Relaxed structures: P63/mmc La(0001) on P63/m Nb3S4(10-10)

5 cells of La(0001) on 2 of Nb3S4(10-10), with [1-100] along [0001]; the film is strained by +4.2% and +2.2% in the plane and −2.8% along its normal. The learned potential PET-MAD placed the film on the substrate, for up to three pairs of terminations. DFT then relaxed up to 6 Å on each side of the interface, with the rest of the substrate held and the rest of the film rigid, and the same atoms of each slab alone.

The interface (La20Nb24S32), relaxed in r2SCAN+rVV10:
76
Lattice="-6.7696 0 0 -3.3848 -9.5864 0 0 0 40.32" pbc="T T F"
Nb -5.92 -4.181 7.386
Nb -2.536 -4.181 7.386
S -5.919 -6.513 7.604
S -2.534 -6.513 7.604
S -7.615 -2.953 8.662
S -4.231 -2.953 8.662
Nb -7.609 -5.448 9.081
Nb -4.225 -5.448 9.081
S -7.614 -7.628 10.543
S -4.229 -7.628 10.543
S -5.923 -4.776 10.943
S -2.538 -4.776 10.943
S -5.923 -1.068 11.054
S -2.538 -1.068 11.054
Nb -7.615 -2.836 11.284
Nb -4.23 -2.836 11.284
Nb -9.305 -8.31 12.194
Nb -5.921 -8.31 12.194
Nb -7.615 -6.042 12.453
Nb -4.231 -6.042 12.453
Nb -5.923 -1.927 13.385
Nb -2.539 -1.927 13.385
S -7.616 -3.691 13.616
S -4.231 -3.691 13.616
S -4.231 0 13.711
S -0.846 0 13.711
S -5.923 -6.722 14.093
S -2.539 -6.722 14.093
Nb -9.308 -8.906 15.543
Nb -5.923 -8.906 15.543
S -5.923 -1.763 16.002
S -2.539 -1.763 16.002
S -7.616 -7.823 16.956
S -4.231 -7.823 16.956
Nb -4.231 -0.68 17.414
Nb -0.846 -0.68 17.414
S -7.612 -2.853 18.936
S -4.233 -2.849 18.897
S -9.312 -9.553 19.243
S -5.916 -9.554 19.24
S -5.909 -5.816 19.305
S -2.555 -5.817 19.306
Nb -7.617 -7.582 19.504
Nb -4.231 -7.615 19.581
Nb -5.889 -3.519 20.576
Nb -2.568 -3.513 20.568
Nb -4.228 -1.218 20.733
Nb -0.851 -1.183 20.733
Nb -5.992 -6.62 21.611
Nb -2.467 -6.624 21.613
S -7.607 -8.43 21.825
S -4.235 -8.329 22.09
S -7.625 -4.733 22.067
S -4.23 -4.849 22.234
S -5.939 -1.83 22.413
S -2.52 -1.836 22.41
La -4.23 -2.882 24.44
La -0.83 -0.829 24.502
La -7.669 -8.52 24.567
La -4.183 -6.654 24.64
La -7.518 -5.018 24.797
La -9.403 -7.829 27.526
La -2.68 -3.931 27.51
La -6.005 -2.068 27.459
La -2.663 -0.146 27.536
La -5.961 -5.93 27.573
La -4.788 -7.979 30.488
La -8.173 -6.062 30.488
La -4.788 -4.145 30.488
La -1.404 -2.228 30.488
La -4.788 -0.31 30.488
La -7.034 -7.966 33.187
La -3.65 -6.049 33.187
La -7.034 -4.132 33.187
La -3.65 -2.214 33.187
La -0.265 -0.297 33.187

The strained slab of P63/mmc La(0001) alone (La20), relaxed in r2SCAN+rVV10:
20
Lattice="-6.7696 0 0 -3.3848 -9.5864 0 0 0 21.6" pbc="T T F"
La -7.172 -7.667 6.415
La -3.795 -5.767 6.416
La -7.157 -3.84 6.416
La -3.798 -1.923 6.411
La -0.391 -0.013 6.416
La -9.375 -7.677 9.191
La -5.99 -5.758 9.196
La -2.603 -3.841 9.179
La -5.989 -1.926 9.198
La -2.605 -0.009 9.181
La -7.151 -7.678 12.285
La -3.767 -5.761 12.285
La -7.151 -3.843 12.285
La -3.767 -1.926 12.285
La -0.382 -0.009 12.285
La -6.012 -9.582 14.984
La -9.397 -7.665 14.984
La -6.012 -5.747 14.984
La -2.628 -3.83 14.984
La -6.012 -1.913 14.984

The interface (La20Nb24S32), relaxed in r2SCAN+rVV10:
76
Lattice="-6.7696 0 0 -3.3848 -9.5864 0 0 0 38.4" pbc="T T F"
S -7.615 -7.795 6.62
S -4.23 -7.795 6.62
S -5.922 -4.817 6.896
S -2.537 -4.817 6.896
S -5.922 -1.308 7.114
S -2.537 -1.308 7.114
Nb -7.612 -3.041 7.535
Nb -4.228 -3.041 7.535
Nb -9.306 -8.45 8.243
Nb -5.922 -8.45 8.243
Nb -7.618 -6.133 8.406
Nb -4.234 -6.133 8.406
Nb -5.922 -2.013 9.536
Nb -2.538 -2.013 9.536
S -7.615 -3.818 9.796
S -4.231 -3.818 9.796
S -4.233 -0.072 9.788
S -0.848 -0.072 9.788
S -5.925 -6.791 10.074
S -2.541 -6.791 10.074
Nb -9.308 -8.906 11.621
Nb -5.923 -8.906 11.621
S -5.923 -1.763 12.079
S -2.539 -1.763 12.079
S -7.616 -7.823 13.033
S -4.231 -7.823 13.033
Nb -4.231 -0.68 13.492
Nb -0.846 -0.68 13.492
S -7.616 -2.865 14.942
S -4.231 -2.865 14.942
S -5.923 0 15.323
S -2.539 0 15.323
S -5.923 -5.895 15.419
S -2.539 -5.895 15.419
Nb -7.616 -7.66 15.65
Nb -4.231 -7.66 15.65
Nb -5.923 -3.547 16.564
Nb -2.537 -3.525 16.581
Nb -4.206 -1.262 16.808
Nb -0.87 -1.261 16.807
Nb -2.528 -6.698 17.745
Nb -5.939 -6.708 17.758
S -7.601 -8.493 18.063
S -4.256 -8.479 18.053
S -7.621 -4.785 18.1
S -4.224 -4.793 18.102
S -5.921 -1.986 18.439
S -2.536 -1.915 18.487
Nb -2.531 -4.045 19.943
Nb -5.925 -4.129 19.956
La -9.331 -9.419 20.169
S -2.537 -6.549 20.439
S -5.919 -6.616 20.453
S -7.556 -2.855 21.318
S -4.28 -2.855 21.319
Nb -7.627 -5.386 21.748
Nb -4.216 -5.362 21.739
La -5.949 -7.791 23.143
La -2.534 -2.565 23.499
La -2.678 -6.853 23.8
La -5.992 -3.665 23.768
La -4.255 -0.641 26.25
La -4.141 -8.744 26.343
La -7.379 -6.41 26.403
La -4.075 -4.627 26.436
La -7.535 -2.576 26.728
La -6.245 -8.477 29.434
La -2.86 -6.56 29.434
La -6.244 -4.642 29.434
La -2.86 -2.725 29.434
La -6.245 -0.808 29.434
La -8.49 -8.464 32.133
La -5.106 -6.546 32.133
La -1.721 -4.629 32.133
La -5.106 -2.712 32.133
La -1.721 -0.795 32.133
